Relaxed surfaces of AuPd4Ag4 (I4/mmm)

Miller indices refer to the conventional cell with roughly a = 8.5 Å, c = 4.0 Å. A slab's termination, or an adsorbate's site, needn't be the most stable one. Unless it was free, the lattice is the bulk crystal's, which may come from another functional.

A (301) slab (16 Ag, 4 Au and 16 Pd atoms), relaxed in r2SCAN:
36
Lattice="8.4945 0 0 4.1946 7.3867 0 0 0 21.3798" pbc="T T F"
Ag 1.378 0.802 7.19
Ag 7.011 0.817 7.193
Au 5.569 3.242 7.227
Ag 4.173 5.693 7.193
Ag 9.787 5.697 7.162
Pd 4.183 0.79 7.278
Pd 2.752 3.247 7.278
Pd 8.414 3.266 7.269
Pd 6.995 5.703 7.269
Pd 5.623 1.615 9.546
Pd 8.458 1.624 9.509
Pd 4.181 4.092 9.546
Ag 7.005 4.078 9.533
Ag 9.859 4.071 9.544
Pd 5.589 6.553 9.509
Ag 8.409 6.563 9.544
Ag 11.256 6.552 9.51
Au 2.787 1.623 9.573
Au 0.009 0.005 11.807
Pd 5.668 0.013 11.834
Ag 7.077 2.451 11.836
Pd 2.81 4.922 11.834
Ag 5.626 4.944 11.836
Ag 8.481 4.937 11.847
Pd 2.833 0.004 11.87
Pd 1.402 2.462 11.87
Ag 4.23 2.462 11.869
Pd 7.108 0.838 14.102
Pd 8.491 3.311 14.111
Pd 7.072 5.748 14.111
Pd 4.238 5.767 14.102
Ag 1.419 0.826 14.189
Ag 4.28 0.81 14.187
Ag 2.818 3.322 14.187
Ag 5.698 3.317 14.218
Au 9.916 5.773 14.153

A (301) slab with H added as an adsorbate (16 Ag, 4 Au, 1 H and 16 Pd atoms), relaxed in r2SCAN with the first 18 atoms held:
37
Lattice="8.4945 0 0 4.1946 7.3867 0 0 0 21.3798" pbc="T T F"
Ag 1.378 0.802 5.94
Ag 7.011 0.817 5.943
Ag 4.173 5.693 5.943
Ag 9.787 5.697 5.912
Pd 4.183 0.79 6.028
Pd 2.752 3.247 6.028
Au 5.569 3.242 5.977
Pd 8.414 3.266 6.019
Pd 6.995 5.703 6.019
Au 2.787 1.623 8.323
Pd 5.623 1.615 8.296
Pd 8.458 1.624 8.259
Pd 4.181 4.092 8.296
Ag 7.005 4.078 8.283
Ag 9.859 4.071 8.294
Pd 5.589 6.553 8.259
Ag 8.409 6.563 8.294
Ag 11.256 6.552 8.26
Au 0.004 0.003 10.574
Pd 2.831 0.001 10.64
Ag 7.069 2.445 10.6
Pd 1.403 2.452 10.647
Ag 4.225 2.458 10.629
Pd 2.794 4.915 10.609
Ag 5.623 4.944 10.608
Ag 8.479 4.928 10.618
Pd 9.854 7.382 10.604
Pd 7.091 0.841 12.873
Pd 8.489 3.297 12.89
Pd 4.221 5.745 12.893
Pd 7.098 5.723 12.938
Au 9.913 5.766 12.94
Ag 1.409 0.82 12.976
Ag 4.282 0.811 12.964
Ag 2.807 3.303 12.974
Ag 5.692 3.301 13.018
H 5.643 6.096 13.782

A (301) slab with H added as an adsorbate (16 Ag, 4 Au, 1 H and 16 Pd atoms), relaxed in r2SCAN with the first 18 atoms held:
37
Lattice="8.4945 0 0 4.1946 7.3867 0 0 0 21.3798" pbc="T T F"
Ag 1.378 0.802 5.94
Ag 7.011 0.817 5.943
Ag 4.173 5.693 5.943
Ag 9.787 5.697 5.912
Pd 4.183 0.79 6.028
Pd 2.752 3.247 6.028
Au 5.569 3.242 5.977
Pd 8.414 3.266 6.019
Pd 6.995 5.703 6.019
Au 2.787 1.623 8.323
Pd 5.623 1.615 8.296
Pd 8.458 1.624 8.259
Pd 4.181 4.092 8.296
Ag 7.005 4.078 8.283
Ag 9.859 4.071 8.294
Pd 5.589 6.553 8.259
Ag 8.409 6.563 8.294
Ag 11.256 6.552 8.26
Pd 2.821 0 10.636
Ag 7.066 2.443 10.596
Pd 1.393 2.453 10.636
Ag 4.218 2.456 10.627
Ag 5.614 4.937 10.596
Ag 8.47 4.931 10.616
Pd 11.284 4.921 10.613
Pd 9.851 7.382 10.613
Au 12.686 7.385 10.583
Pd 7.087 0.855 12.907
Pd 8.46 3.304 12.886
Pd 4.243 5.74 12.907
Pd 7.051 5.725 12.886
Ag 1.404 0.817 12.97
Ag 4.251 0.804 12.964
Ag 2.798 3.299 12.964
Ag 5.678 3.305 13.011
Au 9.854 5.736 12.974
H 11.429 6.653 13.639

A (301) slab with S added as an adsorbate (16 Ag, 4 Au, 16 Pd and 1 S atoms), relaxed in r2SCAN with the first 18 atoms held:
37
Lattice="8.4945 0 0 4.1946 7.3867 0 0 0 21.3798" pbc="T T F"
Ag 1.378 0.802 5.94
Ag 7.011 0.817 5.943
Ag 4.173 5.693 5.943
Ag 9.787 5.697 5.912
Pd 4.183 0.79 6.028
Pd 2.752 3.247 6.028
Au 5.569 3.242 5.977
Pd 8.414 3.266 6.019
Pd 6.995 5.703 6.019
Au 2.787 1.623 8.323
Pd 5.623 1.615 8.296
Pd 8.458 1.624 8.259
Pd 4.181 4.092 8.296
Ag 7.005 4.078 8.283
Ag 9.859 4.071 8.294
Pd 5.589 6.553 8.259
Ag 8.409 6.563 8.294
Ag 11.256 6.552 8.26
Au 0.008 0.002 10.578
Pd 1.403 2.44 10.65
Ag 7.068 2.449 10.599
Ag 4.227 2.461 10.633
Pd 2.8 4.917 10.597
Ag 5.629 4.944 10.611
Ag 8.484 4.929 10.605
Pd 7.031 7.381 10.643
Pd 9.857 7.385 10.596
Pd 7.08 0.853 12.868
Pd 8.501 3.313 12.865
Pd 4.164 5.72 12.893
Au 9.914 5.767 12.92
Ag 4.288 0.823 12.961
Ag 1.401 0.868 13.008
Ag 2.804 3.305 12.963
Ag 5.7 3.312 13.029
Pd 7.163 5.721 12.956
S 5.634 6.275 14.519

A (301) slab with S added as an adsorbate (16 Ag, 4 Au, 16 Pd and 1 S atoms), relaxed in r2SCAN with the first 18 atoms held:
37
Lattice="8.4945 0 0 4.1946 7.3867 0 0 0 21.3798" pbc="T T F"
Ag 1.378 0.802 5.94
Ag 7.011 0.817 5.943
Ag 4.173 5.693 5.943
Ag 9.787 5.697 5.912
Pd 4.183 0.79 6.028
Pd 2.752 3.247 6.028
Au 5.569 3.242 5.977
Pd 8.414 3.266 6.019
Pd 6.995 5.703 6.019
Au 2.787 1.623 8.323
Pd 5.623 1.615 8.296
Pd 8.458 1.624 8.259
Pd 4.181 4.092 8.296
Ag 7.005 4.078 8.283
Ag 9.859 4.071 8.294
Pd 5.589 6.553 8.259
Ag 8.409 6.563 8.294
Ag 11.256 6.552 8.26
Pd 5.659 0 10.594
Pd 1.405 2.438 10.643
Ag 4.236 2.466 10.638
Ag 7.062 2.451 10.61
Pd 2.796 4.922 10.591
Ag 5.624 4.942 10.619
Ag 8.481 4.926 10.606
Au 4.199 7.382 10.576
Pd 7.033 7.38 10.643
Pd 7.097 0.845 12.854
Pd 8.525 3.297 12.874
Pd 4.163 5.765 12.913
Pd 7.167 5.764 12.95
Au 9.911 5.773 12.916
Ag 1.416 0.813 12.994
Ag 4.296 0.829 12.951
Ag 2.815 3.305 12.966
Ag 5.724 3.266 13.122
S 5.642 5.342 14.556

A (301) slab with S added as an adsorbate (16 Ag, 4 Au, 16 Pd and 1 S atoms), relaxed in r2SCAN with the first 18 atoms held:
37
Lattice="8.4945 0 0 4.1946 7.3867 0 0 0 21.3798" pbc="T T F"
Ag 1.378 0.802 5.94
Ag 7.011 0.817 5.943
Ag 4.173 5.693 5.943
Ag 9.787 5.697 5.912
Pd 4.183 0.79 6.028
Pd 2.752 3.247 6.028
Au 5.569 3.242 5.977
Pd 8.414 3.266 6.019
Pd 6.995 5.703 6.019
Au 2.787 1.623 8.323
Pd 5.623 1.615 8.296
Pd 8.458 1.624 8.259
Pd 4.181 4.092 8.296
Ag 7.005 4.078 8.283
Ag 9.859 4.071 8.294
Pd 5.589 6.553 8.259
Ag 8.409 6.563 8.294
Ag 11.256 6.552 8.26
Pd 2.82 0.001 10.631
Ag 7.067 2.44 10.584
Pd 1.394 2.451 10.631
Ag 4.22 2.456 10.626
Ag 5.612 4.939 10.584
Ag 8.485 4.939 10.625
Pd 11.285 4.927 10.621
Pd 9.858 7.38 10.622
Au 12.684 7.383 10.579
Pd 7.073 0.887 12.917
Pd 8.442 3.292 12.861
Pd 4.265 5.712 12.917
Pd 7.032 5.714 12.86
Ag 1.399 0.814 12.967
Ag 4.234 0.797 12.955
Ag 2.785 3.288 12.955
Ag 5.661 3.295 12.989
Au 9.788 5.697 13.045
S 11.424 6.649 14.493
